Relaxed surfaces of Hf3Ti3BBi2 (P-62m)

Miller indices refer to the conventional cell with roughly a = 7.2 Å, c = 3.8 Å. A slab's termination, or an adsorbate's site, needn't be the most stable one. Unless it was free, the lattice is the bulk crystal's, which may come from another functional.

A (10-10) slab (2 B, 4 Bi, 6 Hf and 6 Ti atoms), relaxed in r2SCAN:
18
Lattice="3.7719 0 0 0 7.241 0 0 0 25.8525" pbc="T T F"
Bi 1.886 3.525 7.441
Hf 0 5.879 7.731
Ti 1.886 0.752 8.502
Hf 0 2.708 9.713
B 0 0.06 9.777
Ti 1.886 5.689 9.804
Ti 1.886 0.8 11.133
Bi 1.886 3.616 11.877
Hf 0 5.936 12.061
Hf 0 2.316 13.792
Bi 1.886 7.236 13.976
Ti 1.886 4.421 14.719
Ti 1.886 2.068 16.049
B 0 3.68 16.076
Hf 0 6.329 16.14
Ti 1.886 4.372 17.351
Hf 0 2.258 18.121
Bi 1.886 7.145 18.411

A (10-12) slab (6 B, 12 Bi, 18 Hf and 18 Ti atoms), relaxed in r2SCAN:
54
Lattice="7.241 0 0 0 13.0967 0 0 0 25.3496" pbc="T T F"
Bi 7.184 8.656 7.314
Hf 1.096 1.821 7.844
Ti 2.77 8.008 8.109
Hf 5.145 12.913 8.305
Bi 7.211 4.495 8.383
Ti 5.166 6.698 8.365
B 0.116 13.071 8.668
Ti 2.821 5.377 8.813
Bi 3.727 2.507 8.927
Hf 1.112 10.962 8.851
Hf 4.989 9.364 9.31
Ti 6.442 1.878 9.777
Hf 0.789 7.081 9.937
B 3.6 7.158 10.066
Ti 1.638 0.599 10.249
Bi 3.55 11.628 10.445
Hf 5.014 4.815 10.603
Ti 6.435 12.346 10.678
Hf 1.381 3.379 11.009
Bi 0.019 9.614 11.199
Ti 2.824 8.935 11.384
Hf 4.484 1.14 11.737
Ti 5.195 7.613 11.779
B 0.007 1.137 11.882
Ti 2.826 6.312 12.133
Bi 7.237 5.604 12.392
Hf 1.351 11.911 12.522
Hf 4.971 10.45 12.828
Bi 3.617 3.66 12.958
Ti 6.446 2.953 13.217
B 3.627 8.127 13.468
Ti 1.575 1.651 13.571
Hf 0.864 8.124 13.612
Ti 6.444 0.329 13.966
Bi 3.639 12.747 14.151
Hf 5.002 5.885 14.341
Hf 1.394 4.449 14.747
Ti 2.815 10.015 14.672
Bi 7.17 10.733 14.905
Ti 5.259 8.665 15.101
B 7.221 2.106 15.284
Hf 4.409 2.183 15.412
Ti 2.821 7.386 15.573
Hf 1.368 12.996 16.039
Bi 0.106 6.757 16.423
Ti 6.442 3.888 16.536
Hf 4.733 11.399 16.498
B 3.736 9.29 16.681
Ti 1.546 2.566 16.985
Bi 3.591 4.769 16.967
Hf 1.525 9.448 17.045
Ti 6.39 1.256 17.241
Hf 4.716 7.443 17.506
Bi 3.564 0.608 18.035

A (11-21) slab (4 B, 8 Bi, 12 Hf and 12 Ti atoms), relaxed in r2SCAN with the first 16 atoms held:
36
Lattice="8.1645 0 0 -1.4684 8.0314 0 0 0 25.2632" pbc="T T F"
Hf 4.658 5.587 10.816
Ti 3.992 2.686 10.857
Ti 1.925 4.41 10.857
Hf 7.561 2.854 11.066
Hf 1.447 7.951 11.066
Bi 5.825 0.458 11.418
Bi -0.597 5.812 11.418
Ti 1.925 2.308 12.539
B 3.485 4.18 12.724
Hf 6.401 7.677 13.428
Ti 5.735 4.776 13.469
Ti 3.667 6.5 13.469
Hf 4.658 2.01 13.678
Hf 1.139 4.944 13.678
Bi 7.567 2.548 14.03
Bi 1.145 7.902 14.03
B 0.13 0.156 7.897
Ti 2.266 0.699 8.342
Ti 0.28 2.355 8.342
Hf 2.885 3.46 8.385
Hf 6.085 0.576 8.525
Bi 5.843 3.63 8.457
Hf -0.528 6.089 8.525
Bi 2.52 6.4 8.457
Ti 0.248 0.298 10.187
B 1.764 2.115 10.169
Ti 3.67 4.402 15.192
B 5.195 6.231 15.254
Hf 1.607 1.928 15.874
Ti 6.851 0.479 16.059
Ti -0.761 6.826 16.059
Hf 6.461 4.15 16.183
Hf 2.92 7.102 16.183
Bi 4.465 2.037 16.937
Bi 1.201 4.758 16.937
Ti 5.163 6.192 17.466

A (21-31) slab (6 B, 12 Bi, 18 Hf and 18 Ti atoms), relaxed in r2SCAN with the first 23 atoms held:
54
Lattice="8.1645 0 0 0.2741 10.453 0 0 0 27.5225" pbc="T T F"
Hf 4.658 6.238 11.514
B 1.743 2.676 11.706
Ti 1.925 5.109 11.848
Ti 0.182 0.818 11.995
Bi 7.567 6.607 12.041
Ti 3.992 3.44 12.279
Hf 7.561 3.654 12.439
Hf 2.916 0.813 13.172
Bi 5.825 1.422 13.379
Hf 6.401 8.915 13.521
B 3.485 5.353 13.713
Ti 3.667 7.786 13.855
Ti 1.925 3.494 14.002
Bi 1.145 9.283 14.048
Ti 5.735 6.116 14.286
Hf 1.139 6.331 14.446
Hf 4.658 3.49 15.179
Bi 7.567 4.099 15.385
Hf 7.869 1.138 15.527
B 5.228 8.029 15.72
Ti 5.136 0.009 15.862
Ti 3.667 6.171 16.009
Bi 2.614 1.507 16.054
Bi 4.097 0.947 7.721
Hf 1.194 1.089 7.779
Ti 6.998 10.268 7.957
B 6.932 8.052 8.083
Ti 0.892 8.761 8.361
Hf 4.722 8.459 8.62
Bi 2.556 6.382 9.023
Hf 7.705 6.181 9.16
Hf 2.828 3.41 9.536
B 0.056 0.106 9.744
Bi 5.794 3.98 9.784
Ti 0.207 2.466 9.932
Ti 2.287 0.735 10.311
Ti 7.026 8.798 10.264
Hf 5.777 1.071 10.396
Hf 1.554 8.499 11.183
Bi 4.387 9.206 11.402
Ti 7.497 8.776 16.238
Hf 2.872 9.02 16.537
Hf 6.452 6.279 17.134
Hf 1.591 3.841 17.348
B 6.7 0.227 17.621
Bi 1.268 6.72 17.568
Ti 6.865 2.608 17.869
Ti 5.469 8.946 18.06
Ti 0.74 0.984 18.299
Hf 4.366 1.294 18.333
Bi 4.47 4.332 18.298
Hf 8.176 8.924 18.984
Bi 2.964 9.703 19.661
Ti 6.614 0.694 19.785

A (21-30) slab (5 B, 10 Bi, 15 Hf and 15 Ti atoms), relaxed in r2SCAN with the first 21 atoms held:
45
Lattice="3.7719 0 0 0 19.1579 0 0 0 28.8099" pbc="T T F"
Hf 0 17.158 11.829
Ti 1.886 5.373 11.959
Hf 0 13.184 12.24
B 0 6.842 12.468
Bi 1.886 2.737 13.258
Hf 0 9.342 13.334
Ti 1.886 14.859 13.82
Ti 1.886 7.136 13.994
Bi 1.886 17.79 14.048
Hf 0 4.843 14.199
Ti 1.886 12.216 14.329
Hf 0 0.869 14.611
B 0 13.684 14.838
Bi 1.886 9.579 15.628
Hf 0 16.184 15.704
Ti 1.886 2.543 16.191
Bi 1.886 5.474 16.418
Ti 1.886 13.978 16.364
Hf 0 11.685 16.57
Ti 1.886 19.058 16.699
Hf 0 7.711 16.981
Hf 0 18.733 7.821
Bi 1.886 4.122 9.035
Ti 1.886 1.173 9.174
Ti 1.886 17.782 9.674
Hf 0 6.252 10.058
B 0 0.045 10.159
Bi 1.886 15.004 10.691
Hf 0 2.604 10.932
Ti 1.886 7.962 11.506
Bi 1.886 10.916 11.478
Ti 1.886 0.336 11.665
B 0 1.405 17.227
Bi 1.886 16.301 18.146
Hf 0 3.892 18.157
Ti 1.886 9.372 18.514
Ti 1.886 1.654 18.666
Hf 0 18.577 18.731
Bi 1.886 12.476 18.879
Ti 1.886 6.697 19.03
B 0 8.181 19.542
Hf 0 10.549 20.244
Bi 1.886 3.895 20.578
Ti 1.886 8.455 20.981
Hf 0 6.223 21.057

A (11-20) slab (3 B, 6 Bi, 9 Hf and 9 Ti atoms), relaxed in r2SCAN with the first 13 atoms held:
27
Lattice="3.7719 0 0 0 12.5418 0 0 0 26.4405" pbc="T T F"
Hf 0 6.271 11.121
Hf 0 2.291 11.468
Hf 0 10.251 11.468
Ti 1.886 0 11.699
Ti 1.886 4.925 12.989
Ti 1.886 7.617 12.989
Bi 1.886 2.09 13.766
B 0 6.271 13.766
Bi 1.886 10.452 13.766
Hf 0 0 14.741
Hf 0 3.98 15.088
Hf 0 8.562 15.088
Ti 1.886 6.271 15.32
Hf 0 0 7.793
Ti 1.886 1.299 9.433
Ti 1.886 11.242 9.433
Bi 1.886 4.197 9.945
Bi 1.886 8.345 9.945
B 0 0 10.172
Ti 1.886 1.358 16.558
Ti 1.886 11.184 16.558
B 0 0 17.336
Bi 1.886 4.334 17.505
Bi 1.886 8.208 17.505
Hf 0 2.192 18.482
Hf 0 10.35 18.482
Ti 1.886 0 18.808

A (31-40) slab (6 B, 12 Bi, 18 Hf and 18 Ti atoms), relaxed in r2SCAN with the first 25 atoms held:
54
Lattice="3.7719 0 0 0 26.1079 0 0 0 28.1436" pbc="T T F"
B 0 7.029 11.781
Hf 0 24.274 11.947
Hf 0 9.597 12.416
Ti 1.886 15.136 12.4
Bi 1.886 18.075 12.36
Hf 0 20.353 12.718
Bi 1.886 3.012 12.94
Ti 1.886 12.549 13.147
Ti 1.886 7.46 13.274
B 0 14.058 13.52
Hf 0 5.195 13.687
Ti 1.886 22.165 14.139
Bi 1.886 25.104 14.1
Hf 0 16.626 14.155
Hf 0 1.275 14.457
Bi 1.886 10.041 14.679
Ti 1.886 19.578 14.886
Ti 1.886 14.489 15.013
B 0 21.087 15.259
Hf 0 12.224 15.426
Bi 1.886 6.025 15.839
Ti 1.886 3.086 15.878
Hf 0 23.655 15.894
Hf 0 8.304 16.196
Bi 1.886 17.071 16.419
Hf 0 25.472 7.811
Bi 1.886 3.995 8.604
Ti 1.886 1.078 9.014
Hf 0 6.198 9.445
Ti 1.886 24.695 9.745
B 0 0.046 10.097
Bi 1.886 10.968 10.397
Hf 0 2.663 10.636
Ti 1.886 8.039 10.725
Bi 1.886 22.022 10.999
Hf 0 13.211 11.183
Ti 1.886 5.488 11.417
Ti 1.886 0.474 11.571
Ti 1.886 0.489 16.599
Ti 1.886 21.515 16.678
B 0 2.036 17.01
Hf 0 19.312 16.993
Ti 1.886 10.097 17.574
Hf 0 4.596 17.711
Bi 1.886 13.23 17.656
Ti 1.886 7.479 18.328
Bi 1.886 23.94 18.329
Ti 1.886 2.406 18.419
Hf 0 0.174 18.663
B 0 9.003 18.705
Hf 0 11.427 19.187
Bi 1.886 4.822 20.12
Ti 1.886 9.404 20.114
Hf 0 7.186 20.389

A (31-40) slab (6 B, 12 Bi, 18 Hf and 18 Ti atoms), relaxed in r2SCAN with the first 22 atoms held:
54
Lattice="3.7719 0 0 0 26.1079 0 0 0 26.7617" pbc="T T F"
Hf 0 20.353 11.336
Bi 1.886 3.012 11.558
Ti 1.886 12.549 11.765
Ti 1.886 7.46 11.892
B 0 14.058 12.138
Hf 0 5.195 12.305
Bi 1.886 25.104 12.718
Hf 0 16.626 12.773
Ti 1.886 22.165 12.757
Hf 0 1.275 13.075
Bi 1.886 10.041 13.297
Ti 1.886 19.578 13.504
Ti 1.886 14.489 13.631
B 0 21.087 13.877
Hf 0 12.224 14.044
Ti 1.886 3.086 14.496
Bi 1.886 6.025 14.457
Hf 0 23.655 14.513
Hf 0 8.304 14.814
Bi 1.886 17.071 15.037
Ti 1.886 0.499 15.243
Ti 1.886 21.518 15.371
Bi 1.886 3.95 7.237
Ti 1.886 1.084 7.675
Hf 0 6.189 8.074
Ti 1.886 24.666 8.42
B 0 0.033 8.77
Bi 1.886 10.996 8.969
Hf 0 2.625 9.271
Ti 1.886 8.041 9.327
Bi 1.886 22.023 9.599
Hf 0 13.223 9.795
Ti 1.886 5.499 10.037
Ti 1.886 0.457 10.206
B 0 7.068 10.402
Hf 0 24.24 10.584
Bi 1.886 18.038 10.772
Hf 0 9.652 10.974
Ti 1.886 15.093 11.046
B 0 2.036 15.631
Hf 0 19.352 15.626
Hf 0 15.053 15.85
Ti 1.886 10.02 16.237
Hf 0 4.587 16.335
Bi 1.886 12.954 16.448
Ti 1.886 2.406 17.041
Ti 1.886 7.398 16.958
Bi 1.886 23.967 16.953
Hf 0 0.192 17.306
B 0 8.891 17.337
Hf 0 11.241 18.008
Bi 1.886 4.759 18.761
Ti 1.886 9.262 18.778
Hf 0 7.098 19.045
